Relaxed point defects in InGaN2 (Pmc21)

Each is one defect in a periodic cell, named by the atoms that it adds and removes. Nearby atoms may have rearranged, and its site needn't be the most stable one. Unless it was free, the lattice is the bulk crystal's, which may come from another functional.

One interstitial Si atom (Ga16In16N32Si), relaxed in r2SCAN with the lattice free:
65
Lattice="-6.667 -5.9357 -5.4886 -6.6669 6.0162 -5.575 -13.3338 0.1609 -22.1271" pbc="T T T"
In -23.38 -0.776 -30.42
N -23.376 1.304 -29.875
Ga -21.678 -1.806 -27.652
N -19.999 5.012 -27.652
N -19.999 -0.907 -27.079
N -21.676 2.238 -26.825
Ga -18.3 -3.72 -24.954
In -19.999 -0.873 -24.895
Ga -18.329 2.118 -24.891
N -19.999 1.221 -24.307
N -16.61 1.246 -24.342
N -18.292 3.921 -24.167
N -18.277 -1.939 -24.119
Ga -18.322 -1.824 -22.154
In -16.659 1.201 -22.162
In -16.694 -4.828 -22.096
Ga -15.153 -2.002 -21.941
N -16.704 5.027 -21.562
N -16.685 -0.905 -21.541
N -15.006 2.322 -21.408
Ga -15.032 2.215 -19.465
In -16.619 -0.856 -19.357
Ga -15.003 -3.899 -19.316
In -13.332 -0.878 -18.998
N -13.332 1.313 -18.971
N -16.622 1.223 -18.812
N -15.04 -2.096 -18.592
N -15.055 3.996 -18.631
In -13.332 1.482 -16.852
In -13.332 -4.839 -16.555
Ga -15.037 -1.952 -16.63
Ga -11.628 -1.952 -16.63
N -13.332 -0.829 -16.546
N -13.332 4.999 -16.088
N -11.671 -3.717 -15.768
N -11.628 2.326 -15.849
In -13.332 -0.145 -14.527
Ga -11.6 2.295 -13.865
Ga -11.657 -3.983 -13.823
In -10.131 -0.972 -13.791
N -10.055 1.165 -13.278
N -13.332 1.623 -13.308
N -11.608 4.047 -13.056
N -11.719 -2.316 -12.833
Si -13.332 -1.645 -12.698
Ga -8.343 -1.904 -11.09
In -10.006 1.12 -11.099
In -9.971 -4.908 -11.032
Ga -11.512 -2.082 -10.878
N -9.98 -0.986 -10.478
N -9.961 4.947 -10.498
N -8.37 -3.69 -10.274
N -11.659 2.242 -10.345
N -8.327 2.219 -10.28
Ga -8.398 -3.721 -8.29
In -6.666 -1.017 -8.312
Ga -8.341 1.953 -8.334
N -6.666 1.068 -7.752
N -8.39 -1.97 -7.481
N -8.279 3.62 -7.344
In -6.666 -4.844 -5.589
In -6.666 1.022 -5.55
Ga -4.987 -1.967 -5.525
N -4.989 2.077 -4.697
In -3.2 -1.053 -2.727
